Relaxed structures from a DFT study of the reaction O-H* + Hf(OtBu)4 → O-Hf(OtBu)3* + tBuOH (first ligand exchange) on hydroxylated monoclinic HfO2(-111), with 2.3 terminal OH and 2.3 bridging OH per nm²

They can include metastable forms and reference structures, such as a clean host or a free molecule. Learned potentials proposed many of the starting structures, and made any amorphous part.

A slab (C16H48Hf37O82), relaxed in r2SCAN+rVV10 with the first 45 atoms held:
183
Lattice="11.8704 0 0 -4.9449 11.0328 0 0 0 32.5" pbc="T T F"
H 5.751 0.775 6.004
H 0.148 4.439 6
H 6.411 8.122 6.001
O 6.536 0.742 6.556
O 0.933 4.409 6.553
O 7.196 8.091 6.554
H 7.313 2.317 6.789
H 1.708 5.995 6.787
H -3.897 9.674 6.787
O 7.827 3.063 7.194
O 2.221 6.74 7.193
O -3.384 10.418 7.194
O 10.59 0.437 7.717
O 4.985 4.115 7.717
O -0.62 7.793 7.717
O 4.18 0.523 7.891
O -1.425 4.201 7.891
O 4.84 7.878 7.891
O 1.743 1.992 8.309
Hf 9.5 2.307 8.263
O 8.008 5.67 8.308
Hf 3.895 5.984 8.263
O 2.403 9.348 8.307
Hf -1.71 9.662 8.263
Hf 6.26 0.164 8.485
O 8.253 0.694 8.528
Hf 3.756 2.563 8.468
Hf 0.655 3.841 8.484
O 2.648 4.372 8.528
Hf -1.849 6.241 8.467
Hf 6.92 7.519 8.484
O -2.957 8.05 8.527
Hf 4.416 9.918 8.467
Hf 0.508 0.409 8.787
Hf 6.774 4.087 8.787
Hf 1.168 7.764 8.787
O 5.817 2.115 9.188
O 0.213 5.793 9.187
O 6.478 9.47 9.187
O -0.555 2.245 9.378
O 5.71 5.923 9.378
O 0.105 9.6 9.378
O 8.502 3.201 9.729
O 2.897 6.879 9.728
O -2.708 10.556 9.728
O 3.705 2.772 10.421
O -1.9 6.482 10.446
O 4.372 10.139 10.435
O 6.617 0.144 10.791
O 1.004 3.833 10.789
O 7.298 7.523 10.798
O 0.204 0.286 10.948
O 6.474 3.986 10.943
O 0.863 7.667 10.948
Hf 5.498 1.97 11.281
Hf -0.135 5.675 11.326
Hf 6.165 9.329 11.288
Hf -0.275 2.282 11.54
Hf 6.003 5.98 11.524
O 4.873 7.774 11.54
O 4.219 0.409 11.59
O -1.393 4.088 11.566
Hf 0.391 9.647 11.597
O 9.628 1.664 11.684
Hf 8.513 3.484 11.742
O 4.035 5.366 11.709
Hf 2.9 7.187 11.743
O -1.578 9.033 11.707
Hf -2.687 10.836 11.755
Hf 2.753 3.81 11.949
Hf 8.358 0.109 11.996
Hf -2.81 7.468 12.041
O 1.778 1.78 12.324
O 8.049 5.486 12.341
O 2.425 9.161 12.351
O 7.224 1.94 12.503
O 1.624 5.65 12.501
O -3.974 9.3 12.568
O 4.525 2.944 12.816
O -1.07 6.637 12.921
O 5.201 10.279 12.868
O 6.048 6.411 13.532
O -0.272 2.591 13.556
O 0.387 9.964 13.634
O 8.847 3.479 13.854
O 3.212 7.213 13.896
O 2.43 3.712 14.018
O -2.341 10.845 13.963
O 8.036 0 14.104
O -3.121 7.394 14.192
Hf 1.472 1.691 14.433
Hf 7.748 5.366 14.425
Hf 2.113 9.05 14.493
Hf 4.495 3.281 14.744
O 6.469 3.857 14.694
Hf 7.658 1.996 14.786
Hf 1.989 5.613 14.779
Hf -3.573 9.334 14.817
Hf 5.16 10.558 14.814
O 0.263 0.103 14.929
O 0.008 5.049 14.853
O 5.672 1.493 14.989
Hf -1.103 6.818 15.006
Hf 5.002 7.172 15.021
O 0.93 7.433 15.039
O 6.342 8.774 15.026
Hf -1.276 3.428 15.088
Hf -0.569 10.975 15.213
O 9.724 1.49 15.344
O 3.25 1.764 15.416
O 9.482 5.24 15.443
O 4.093 5.29 15.381
O -1.449 8.939 15.629
O 3.933 8.995 15.552
O 0.483 2.644 16.043
O 6.66 6.291 16.1
O 1.201 10.073 16.064
H 1.03 3.382 16.422
H 7.211 6.947 16.548
O 7.892 2.678 16.677
O 1.833 4.874 16.694
O -3.523 9.084 16.924
H 1.05 9.643 16.936
H 7.239 3.303 17.004
H 2.671 4.857 17.165
H 4.058 2.895 17.259
H 9.935 3.843 17.345
H -0.236 4.57 17.275
O -1.372 6.848 17.291
O -1.106 10.97 17.331
H 1.899 1.741 17.548
H 5.559 1.928 17.489
H 2.576 7.572 17.478
H 7.586 9.27 17.478
H 8.215 5.361 17.578
C -1.151 4.428 17.845
Hf -1.461 8.899 17.79
H 2.981 9.921 17.781
C 4.61 2.237 17.932
C 3.774 1.014 18.329
C -1.672 5.799 18.277
O 0.458 8.885 18.367
C 2.309 1.384 18.488
C 8.693 5.731 18.479
C 2.387 7.459 18.549
H -0.878 3.832 18.719
H 1.778 6.569 18.678
H 8.287 6.713 18.723
H 1.734 0.511 18.798
H 4.832 2.819 18.829
C 2.64 9.9 18.816
H 2.176 10.859 19.04
H 3.346 7.315 19.055
C 1.694 8.716 19.07
H 2.188 2.166 19.242
H 8.455 5.043 19.295
H 6.832 8.277 19.268
H 6.955 10.059 19.313
H 0.125 6.027 19.438
O -2.451 8.965 19.483
H 3.52 9.796 19.456
H 5.441 0.423 19.573
C -0.949 6.131 19.578
C 4.362 0.528 19.652
H -1.168 7.136 19.927
C 7.048 9.141 19.902
H -1.004 10.612 19.966
H 4.146 1.268 20.426
H -1.261 5.431 20.357
C -3.425 9.033 20.517
C 1.408 8.609 20.567
H 6.285 9.177 20.683
H 8.333 6.876 20.833
H 0.755 7.765 20.783
H 1.72 0.147 20.85
H 0.929 9.52 20.928
H 2.341 8.471 21.118
C -3.336 7.784 21.397
C -3.164 10.248 21.409
H -2.341 7.705 21.838
H -2.174 10.179 21.863
H 7.806 7.853 22.207
H -3.905 10.279 22.21

A slab (C16H48Hf37O82), relaxed in r2SCAN+rVV10 with the first 45 atoms held:
183
Lattice="11.8704 0 0 -4.9449 11.0328 0 0 0 32.5" pbc="T T F"
H 5.751 0.775 6.004
H 0.148 4.439 6
H 6.411 8.122 6.001
O 6.536 0.742 6.556
O 0.933 4.409 6.553
O 7.196 8.091 6.554
H 7.313 2.317 6.789
H 1.708 5.995 6.787
H -3.897 9.674 6.787
O 7.827 3.063 7.194
O 2.221 6.74 7.193
O -3.384 10.418 7.194
O 10.59 0.437 7.717
O 4.985 4.115 7.717
O -0.62 7.793 7.717
O 4.18 0.523 7.891
O -1.425 4.201 7.891
O 4.84 7.878 7.891
O 1.743 1.992 8.309
Hf 9.5 2.307 8.263
O 8.008 5.67 8.308
Hf 3.895 5.984 8.263
O 2.403 9.348 8.307
Hf -1.71 9.662 8.263
Hf 6.26 0.164 8.485
O 8.253 0.694 8.528
Hf 3.756 2.563 8.468
Hf 0.655 3.841 8.484
O 2.648 4.372 8.528
Hf -1.849 6.241 8.467
Hf 6.92 7.519 8.484
O -2.957 8.05 8.527
Hf 4.416 9.918 8.467
Hf 0.508 0.409 8.787
Hf 6.774 4.087 8.787
Hf 1.168 7.764 8.787
O 5.817 2.115 9.188
O 0.213 5.793 9.187
O 6.478 9.47 9.187
O -0.555 2.245 9.378
O 5.71 5.923 9.378
O 0.105 9.6 9.378
O 8.502 3.201 9.729
O 2.897 6.879 9.728
O -2.708 10.556 9.728
O 3.7 2.764 10.426
O -1.906 6.469 10.449
O 4.37 10.124 10.433
O 6.608 0.139 10.786
O 1.003 3.835 10.789
O 7.295 7.511 10.804
O 0.206 0.283 10.945
O 6.477 3.987 10.937
O 0.862 7.664 10.948
Hf 5.491 1.972 11.286
Hf -0.138 5.676 11.331
Hf 6.167 9.325 11.292
Hf -0.268 2.278 11.523
Hf 6.001 5.973 11.528
O 4.221 0.412 11.626
O -1.391 4.086 11.59
O 4.88 7.775 11.577
Hf 0.387 9.639 11.6
O 9.629 1.664 11.668
Hf 8.513 3.48 11.745
O 4.024 5.375 11.676
Hf 2.898 7.187 11.743
O -1.588 9.026 11.687
Hf -2.688 10.828 11.754
Hf 8.359 0.109 11.973
Hf 2.758 3.818 11.955
Hf -2.811 7.457 12.051
O 1.785 1.778 12.321
O 8.04 5.473 12.366
O 2.426 9.163 12.351
O 7.223 1.935 12.485
O 1.624 5.651 12.504
O -3.976 9.293 12.563
O 4.566 3.025 12.819
O -1.075 6.639 12.927
O 5.212 10.305 12.861
O -0.277 2.558 13.537
O 6.01 6.318 13.554
O 0.348 9.878 13.634
O 8.805 3.447 13.874
O 3.204 7.21 13.899
O 2.428 3.706 14.02
O -2.366 10.833 13.962
O 8.049 0.002 14.072
O -3.138 7.379 14.203
Hf 1.47 1.683 14.429
Hf 7.724 5.338 14.457
Hf 2.09 9.042 14.492
O 5.608 1.446 14.799
Hf 7.606 1.924 14.786
Hf 4.498 3.267 14.768
O 0.003 5.056 14.84
Hf 1.989 5.613 14.783
Hf -3.59 9.323 14.82
Hf 5.155 10.573 14.808
O 0.248 0.107 14.949
Hf -1.259 3.434 15.034
O 6.515 3.795 14.954
Hf -1.117 6.822 15.029
Hf 4.987 7.171 15.023
O 6.314 8.78 14.96
O 0.925 7.431 15.055
Hf -0.599 10.95 15.206
O 9.695 1.547 15.423
O 3.242 1.757 15.406
O 9.47 5.212 15.444
O 4.083 5.292 15.39
O 3.925 9.02 15.546
O -1.453 8.929 15.625
O 0.474 2.657 16.024
O 1.202 10.114 16.042
O 6.659 6.343 16.099
H 1.022 3.394 16.407
H 7.215 7.003 16.537
H 1.683 10.808 16.54
O 1.813 4.867 16.691
O 7.393 1.462 16.76
O -3.552 9.067 16.904
H 8.226 1.407 17.236
H 2.634 4.867 17.19
H 3.805 2.959 17.264
H 9.965 3.858 17.305
O -1.415 6.844 17.28
O -1.117 10.988 17.319
H 5.396 2.104 17.429
H -0.218 4.573 17.355
H 1.768 1.629 17.527
H 2.317 7.448 17.54
H 7.576 9.274 17.476
H 8.166 5.305 17.572
Hf -1.447 8.912 17.816
H 2.91 9.746 17.818
C 4.432 2.327 17.896
C -1.165 4.438 17.873
C 3.694 1.042 18.304
C -1.721 5.804 18.274
C 2.208 1.31 18.467
C 8.642 5.714 18.458
C 2.293 7.392 18.63
O 0.34 8.79 18.554
H 8.219 6.697 18.666
H 1.699 0.405 18.795
H 4.647 2.907 18.796
H -0.96 3.836 18.76
C 2.531 9.83 18.836
H 1.77 6.477 18.901
H 2.024 10.786 18.943
H 3.319 7.332 19.005
H 2.038 2.095 19.21
H 6.762 8.327 19.243
C 1.607 8.649 19.166
H 8.408 5.056 19.299
H 6.903 10.109 19.28
H 5.405 0.569 19.538
H 0.045 6.066 19.481
O -2.515 8.999 19.465
H 3.388 9.818 19.516
C 4.321 0.602 19.625
C -1.032 6.15 19.593
H -1.272 7.152 19.936
C 6.984 9.193 19.874
H -0.979 10.661 19.949
H 4.064 1.33 20.398
H -1.356 5.444 20.361
C -3.491 9.068 20.493
C 1.405 8.57 20.68
H 6.217 9.239 20.651
H 8.242 6.911 20.79
H 1.674 0.178 20.851
H 0.741 7.745 20.94
H 0.962 9.498 21.047
H 2.359 8.419 21.19
C -3.427 7.812 21.365
C -3.217 10.272 21.398
H -2.439 7.719 21.82
H -2.225 10.188 21.844
H 7.705 7.881 22.166
H -3.953 10.301 22.204

A slab (C16H48Hf37O82), relaxed in r2SCAN+rVV10 with the first 45 atoms held:
183
Lattice="11.8704 0 0 -4.9449 11.0328 0 0 0 32.5" pbc="T T F"
H 5.751 0.775 6.004
H 0.148 4.439 6
H 6.411 8.122 6.001
O 6.536 0.742 6.556
O 0.933 4.409 6.553
O 7.196 8.091 6.554
H 7.313 2.317 6.789
H 1.708 5.995 6.787
H -3.897 9.674 6.787
O 7.827 3.063 7.194
O 2.221 6.74 7.193
O -3.384 10.418 7.194
O 10.59 0.437 7.717
O 4.985 4.115 7.717
O -0.62 7.793 7.717
O 4.18 0.523 7.891
O -1.425 4.201 7.891
O 4.84 7.878 7.891
O 1.743 1.992 8.309
Hf 9.5 2.307 8.263
O 8.008 5.67 8.308
Hf 3.895 5.984 8.263
O 2.403 9.348 8.307
Hf -1.71 9.662 8.263
Hf 6.26 0.164 8.485
O 8.253 0.694 8.528
Hf 3.756 2.563 8.468
Hf 0.655 3.841 8.484
O 2.648 4.372 8.528
Hf -1.849 6.241 8.467
Hf 6.92 7.519 8.484
O -2.957 8.05 8.527
Hf 4.416 9.918 8.467
Hf 0.508 0.409 8.787
Hf 6.774 4.087 8.787
Hf 1.168 7.764 8.787
O 5.817 2.115 9.188
O 0.213 5.793 9.187
O 6.478 9.47 9.187
O -0.555 2.245 9.378
O 5.71 5.923 9.378
O 0.105 9.6 9.378
O 8.502 3.201 9.729
O 2.897 6.879 9.728
O -2.708 10.556 9.728
O 3.704 2.771 10.421
O -1.899 6.484 10.447
O 4.372 10.138 10.435
O 6.617 0.143 10.792
O 1.004 3.833 10.789
O 7.299 7.524 10.799
O 0.204 0.285 10.948
O 6.474 3.986 10.943
O 0.863 7.667 10.948
Hf 5.498 1.969 11.28
Hf -0.136 5.676 11.326
Hf 6.166 9.329 11.288
Hf -0.275 2.282 11.54
Hf 6.003 5.98 11.524
O 4.872 7.774 11.539
O 4.22 0.409 11.592
O -1.393 4.088 11.564
Hf 0.391 9.646 11.6
O 9.628 1.664 11.685
Hf 8.514 3.485 11.741
O 4.034 5.366 11.709
Hf 2.9 7.187 11.743
O -1.578 9.034 11.708
Hf -2.687 10.836 11.756
Hf 2.752 3.81 11.947
Hf 8.358 0.108 11.995
Hf -2.81 7.469 12.042
O 1.778 1.779 12.325
O 8.049 5.488 12.34
O 2.423 9.161 12.352
O 7.226 1.939 12.502
O 1.623 5.65 12.501
O -3.973 9.302 12.57
O 4.524 2.943 12.812
O -1.07 6.638 12.923
O 5.2 10.277 12.867
O 6.048 6.412 13.531
O -0.269 2.593 13.555
O 0.383 9.96 13.64
O 8.849 3.481 13.851
O 3.21 7.214 13.896
O 2.43 3.71 14.016
O -2.339 10.849 13.969
O 3.089 11.03 14.103
O -3.122 7.396 14.195
Hf 1.473 1.693 14.436
Hf 7.749 5.367 14.423
Hf 2.112 9.049 14.495
Hf 4.497 3.281 14.739
O 6.47 3.855 14.687
Hf 7.659 1.995 14.778
Hf 1.988 5.612 14.777
Hf -3.575 9.336 14.822
Hf 5.159 10.557 14.812
O 0.261 0.103 14.924
O 0.007 5.051 14.854
O 5.674 1.488 14.982
Hf -1.104 6.82 15.009
Hf 5.001 7.171 15.02
O 0.93 7.433 15.044
O 6.341 8.774 15.025
Hf -1.278 3.428 15.086
Hf -0.57 10.975 15.22
O 9.724 1.488 15.335
O 3.255 1.771 15.425
O 9.483 5.242 15.442
O 4.093 5.289 15.376
O -1.459 8.941 15.638
O 3.932 8.994 15.554
O 0.477 2.642 16.042
O 6.654 6.286 16.097
O 1.2 10.071 16.072
H 1.021 3.384 16.418
H 7.205 6.929 16.562
O 7.909 2.685 16.665
O 1.838 4.86 16.688
O -3.535 9.098 16.936
H 1.044 9.641 16.941
H 7.25 3.302 16.997
H 4.381 2.832 17.229
H 2.677 4.827 17.154
H 9.969 3.83 17.343
H -0.215 4.587 17.284
O -1.373 6.849 17.302
O -1.106 10.969 17.345
H 2.127 2.011 17.491
H 8.234 5.296 17.527
H 2.555 7.584 17.466
H 7.58 9.291 17.497
H 5.757 1.734 17.565
C -1.131 4.429 17.848
Hf -1.479 8.899 17.806
H 2.934 9.938 17.81
C 4.823 2.141 17.951
C 3.844 1.028 18.331
C -1.687 5.788 18.274
C 2.425 1.559 18.429
C 8.675 5.701 18.431
O 0.433 8.888 18.395
C 2.342 7.438 18.528
H 1.703 6.562 18.61
H 8.25 6.682 18.633
H 1.731 0.75 18.65
H -0.856 3.836 18.722
H 5.05 2.732 18.841
C 2.625 9.873 18.853
H 3.286 7.245 19.046
C 1.671 8.691 19.084
H 2.18 10.826 19.137
H 2.349 2.31 19.221
H 8.419 5.037 19.261
H 0.067 6.041 19.504
O -2.482 8.95 19.489
H 3.522 9.73 19.461
C -1.014 6.119 19.603
H 5.372 0.258 19.66
C 4.315 0.506 19.686
H -4.637 10.455 19.919
H -1.269 7.116 19.951
H 6.969 7.906 19.98
H -1.184 10.657 19.99
H 4.161 1.286 20.435
H -1.338 5.401 20.359
C 1.397 8.554 20.58
C -3.202 9.039 20.716
H 1.664 0.178 20.77
H 8.171 6.928 20.839
H 0.741 7.71 20.785
C 7.665 7.892 20.822
C -3.963 10.361 20.774
H 0.924 9.458 20.964
H 2.334 8.401 21.121
H 7.086 7.992 21.742
H -4.562 10.408 21.685
H -1.674 8.013 21.87
C -2.222 8.956 21.889
H -1.502 9.773 21.858
H -2.764 9.015 22.835

A slab (C12H38Hf37O81), relaxed in r2SCAN+rVV10 with the first 45 atoms held:
168
Lattice="11.8704 0 0 -4.9449 11.0328 0 0 0 32.5" pbc="T T F"
H 5.751 0.775 6.004
H 0.148 4.439 6
H 6.411 8.122 6.001
O 6.536 0.742 6.556
O 0.933 4.409 6.553
O 7.196 8.091 6.554
H 7.313 2.317 6.789
H 1.708 5.995 6.787
H -3.897 9.674 6.787
O 7.827 3.063 7.194
O 2.221 6.74 7.193
O -3.384 10.418 7.194
O 10.59 0.437 7.717
O 4.985 4.115 7.717
O -0.62 7.793 7.717
O 4.18 0.523 7.891
O -1.425 4.201 7.891
O 4.84 7.878 7.891
O 1.743 1.992 8.309
Hf 9.5 2.307 8.263
O 8.008 5.67 8.308
Hf 3.895 5.984 8.263
O 2.403 9.348 8.307
Hf -1.71 9.662 8.263
Hf 6.26 0.164 8.485
O 8.253 0.694 8.528
Hf 3.756 2.563 8.468
Hf 0.655 3.841 8.484
O 2.648 4.372 8.528
Hf -1.849 6.241 8.467
Hf 6.92 7.519 8.484
O -2.957 8.05 8.527
Hf 4.416 9.918 8.467
Hf 0.508 0.409 8.787
Hf 6.774 4.087 8.787
Hf 1.168 7.764 8.787
O 5.817 2.115 9.188
O 0.213 5.793 9.187
O 6.478 9.47 9.187
O -0.555 2.245 9.378
O 5.71 5.923 9.378
O 0.105 9.6 9.378
O 8.502 3.201 9.729
O 2.897 6.879 9.728
O -2.708 10.556 9.728
O 3.696 2.769 10.429
O 4.366 10.13 10.423
O -1.892 6.468 10.453
O 6.606 0.16 10.774
O 1.015 3.851 10.808
O 7.296 7.495 10.816
O 0.204 0.292 10.939
O 6.473 3.99 10.945
O 0.857 7.655 10.955
Hf 5.495 1.974 11.274
Hf -0.125 5.672 11.324
Hf 6.164 9.324 11.285
Hf -0.27 2.284 11.522
O 4.216 0.407 11.592
O -1.391 4.09 11.56
Hf 5.988 5.971 11.596
O 4.885 7.772 11.554
Hf 0.385 9.646 11.59
O 9.634 1.69 11.687
O 4.008 5.366 11.685
Hf 2.913 7.207 11.726
O -1.575 9.007 11.73
Hf 8.505 3.506 11.751
Hf -2.685 10.824 11.754
Hf 8.361 0.134 11.951
Hf 2.759 3.803 11.984
Hf -2.827 7.433 12.045
O 1.773 1.769 12.327
O 2.419 9.191 12.313
O 8.026 5.475 12.388
O 7.224 1.959 12.495
O -3.974 9.289 12.525
O 1.642 5.664 12.558
O 4.544 2.972 12.819
O 5.201 10.339 12.818
O -1.076 6.547 12.951
O -0.237 2.648 13.544
O 5.972 6.252 13.626
O 0.372 9.953 13.622
O 3.276 7.285 13.824
O 8.821 3.508 13.891
O 8.053 0.027 14.042
O -2.379 10.854 13.956
O 2.376 3.667 14.061
O -3.155 7.338 14.168
Hf 1.491 1.672 14.436
Hf 7.701 5.372 14.515
Hf 2.126 9.088 14.455
Hf 2.091 5.716 14.702
O 5.633 1.385 14.848
Hf 7.621 1.938 14.795
Hf 4.512 3.194 14.76
O 0.902 7.484 14.82
O 6.21 8.744 14.789
Hf -3.691 9.288 14.758
Hf 5.145 10.582 14.77
O 0.222 0.109 14.902
Hf -1.252 3.46 15.025
O 6.535 3.76 15.012
Hf -1.065 6.839 14.991
O 0.156 5.084 15.123
O 4.093 5.129 15.177
Hf 4.878 7.164 15.183
Hf -0.602 10.895 15.201
O 9.711 1.609 15.397
O 3.236 1.718 15.491
O -2.341 5.241 15.546
O -1.523 8.914 15.503
O 3.909 9.126 15.562
O 0.406 2.558 16.108
O 1.178 10.014 16.1
O 6.653 6.382 16.154
O 3.017 6.77 16.434
H 1.714 10.729 16.521
H 0.945 3.192 16.589
H 7.16 7.115 16.553
O 7.471 1.289 16.733
O -3.798 8.869 16.734
H 2.585 7.547 16.808
H 8.323 1.251 17.174
H 4.099 2.644 17.446
H -0.026 4.576 17.425
O -1.014 7.143 17.354
O -1.214 10.782 17.373
H 5.608 1.679 17.588
Hf -2.084 8.906 17.592
H 1.273 5.748 17.729
H 1.953 1.634 17.906
C 4.67 1.956 18.071
H 9.547 4.968 18.126
C 0.379 5.279 18.144
C 3.827 0.745 18.458
C -0.681 6.304 18.505
C 2.411 1.185 18.787
H 6.477 8.36 18.78
C -1.945 5.579 18.947
H 4.926 2.499 18.984
H 0.662 4.728 19.043
H 1.804 0.337 19.096
H -2.718 6.294 19.221
H 0.764 7.74 19.215
H 0.558 10.743 19.338
H 7.164 6.838 19.356
O -2.867 8.819 19.382
C 4.506 0.046 19.633
H 2.417 1.918 19.598
C -0.108 7.205 19.598
C 6.829 7.829 19.666
H -1.745 4.938 19.808
H 6.968 10.512 19.933
H -0.846 7.92 19.962
H -1.025 10.226 19.978
C 7.955 8.623 20.326
H 5.993 7.704 20.358
H 4.611 0.736 20.473
H 0.211 6.605 20.453
C -4.455 9.98 20.774
H -3.657 10.593 21.196
H -2.954 6.908 21.255
C -3.347 7.884 21.537
H 6.647 9.843 21.537
H -2.537 8.466 21.984
H 7.749 7.736 22.292

A slab (C12H38Hf37O81), relaxed in r2SCAN+rVV10 with the first 45 atoms held:
168
Lattice="11.8704 0 0 -4.9449 11.0328 0 0 0 32.5" pbc="T T F"
H 5.751 0.775 6.004
H 0.148 4.439 6
H 6.411 8.122 6.001
O 6.536 0.742 6.556
O 0.933 4.409 6.553
O 7.196 8.091 6.554
H 7.313 2.317 6.789
H 1.708 5.995 6.787
H -3.897 9.674 6.787
O 7.827 3.063 7.194
O 2.221 6.74 7.193
O -3.384 10.418 7.194
O 10.59 0.437 7.717
O 4.985 4.115 7.717
O -0.62 7.793 7.717
O 4.18 0.523 7.891
O -1.425 4.201 7.891
O 4.84 7.878 7.891
O 1.743 1.992 8.309
Hf 9.5 2.307 8.263
O 8.008 5.67 8.308
Hf 3.895 5.984 8.263
O 2.403 9.348 8.307
Hf -1.71 9.662 8.263
Hf 6.26 0.164 8.485
O 8.253 0.694 8.528
Hf 3.756 2.563 8.468
Hf 0.655 3.841 8.484
O 2.648 4.372 8.528
Hf -1.849 6.241 8.467
Hf 6.92 7.519 8.484
O -2.957 8.05 8.527
Hf 4.416 9.918 8.467
Hf 0.508 0.409 8.787
Hf 6.774 4.087 8.787
Hf 1.168 7.764 8.787
O 5.817 2.115 9.188
O 0.213 5.793 9.187
O 6.478 9.47 9.187
O -0.555 2.245 9.378
O 5.71 5.923 9.378
O 0.105 9.6 9.378
O 8.502 3.201 9.729
O 2.897 6.879 9.728
O -2.708 10.556 9.728
O 3.695 2.769 10.429
O 4.366 10.129 10.423
O -1.892 6.466 10.453
O 6.606 0.16 10.774
O 1.015 3.851 10.808
O 7.296 7.495 10.815
O 0.204 0.292 10.938
O 6.472 3.989 10.945
O 0.857 7.655 10.954
Hf 5.495 1.974 11.274
Hf -0.123 5.671 11.323
Hf 6.162 9.325 11.285
Hf -0.27 2.284 11.523
O 4.216 0.407 11.593
O -1.39 4.09 11.562
Hf 5.987 5.97 11.595
O 4.885 7.772 11.555
Hf 0.385 9.646 11.59
O 9.634 1.691 11.687
O 4.008 5.365 11.684
Hf 2.912 7.207 11.727
O -1.576 9.007 11.73
Hf 8.506 3.506 11.751
Hf -2.685 10.825 11.754
Hf 8.361 0.134 11.952
Hf 2.759 3.802 11.985
Hf -2.827 7.433 12.042
O 1.772 1.769 12.329
O 2.419 9.191 12.314
O 8.026 5.474 12.387
O 7.225 1.959 12.495
O -3.975 9.289 12.524
O 1.642 5.664 12.559
O 4.544 2.972 12.82
O 5.201 10.341 12.817
O -1.074 6.549 12.949
O -0.238 2.646 13.546
O 5.971 6.251 13.624
O 0.371 9.951 13.622
O 3.274 7.285 13.824
O 8.821 3.508 13.892
O 8.053 0.026 14.042
O -2.38 10.854 13.955
O 2.376 3.667 14.062
O -3.155 7.337 14.162
Hf 1.49 1.671 14.439
Hf 7.699 5.372 14.514
Hf 2.125 9.088 14.456
Hf 2.091 5.715 14.705
O 5.633 1.384 14.846
Hf 7.621 1.937 14.795
Hf 4.512 3.193 14.761
O 0.902 7.484 14.822
O 6.207 8.744 14.782
Hf -3.693 9.286 14.753
Hf 5.145 10.582 14.771
O 0.222 0.106 14.908
Hf -1.253 3.46 15.027
O 6.535 3.76 15.014
Hf -1.066 6.84 14.985
O 0.155 5.083 15.122
O 4.093 5.129 15.177
Hf 4.878 7.164 15.182
Hf -0.604 10.894 15.202
O 9.71 1.609 15.397
O 3.235 1.718 15.492
O -2.341 5.243 15.542
O -1.523 8.914 15.502
O 3.909 9.126 15.562
O 0.403 2.555 16.112
O 1.176 10.015 16.101
O 6.653 6.386 16.153
O 3.018 6.769 16.434
H 7.165 7.126 16.537
H 1.714 10.73 16.52
H 0.944 3.173 16.611
O 7.47 1.286 16.732
O -3.8 8.831 16.722
H 2.585 7.546 16.808
H 8.321 1.249 17.176
H 0.055 4.651 17.375
O -1.016 7.144 17.371
O -1.23 10.78 17.366
H 5.594 1.686 17.541
H 4.074 2.646 17.462
Hf -2.091 8.897 17.59
H 1.304 5.816 17.839
H 1.939 1.591 17.973
C 4.671 1.953 18.057
H 9.582 4.898 18.064
C 0.396 5.307 18.167
C 3.847 0.732 18.457
C -0.707 6.289 18.517
H 6.418 9.03 18.71
C 2.445 1.172 18.844
C -1.971 5.529 18.895
H 4.956 2.483 18.968
H 0.633 4.704 19.047
H -2.778 6.224 19.119
H 1.863 0.33 19.21
H 0.643 7.773 19.317
H 6.887 10.611 19.337
H 0.619 10.742 19.266
O -2.9 8.877 19.369
C 4.571 0.02 19.597
H 2.489 1.931 19.629
C 6.677 9.577 19.617
C -0.206 7.173 19.658
H -1.801 4.905 19.776
H 7.173 6.927 19.844
H -0.936 10.182 19.939
H -0.989 7.831 20.036
C -3.986 8.924 20.29
H 5.819 9.572 20.293
H 4.686 0.691 20.451
H 0.134 6.554 20.491
C 7.516 7.502 20.706
H 8.374 6.994 21.151
H -3.268 10.736 21.251
H 6.71 7.524 21.442
C -3.539 9.714 21.518
H -2.671 9.236 21.977
H -4.34 9.756 22.259
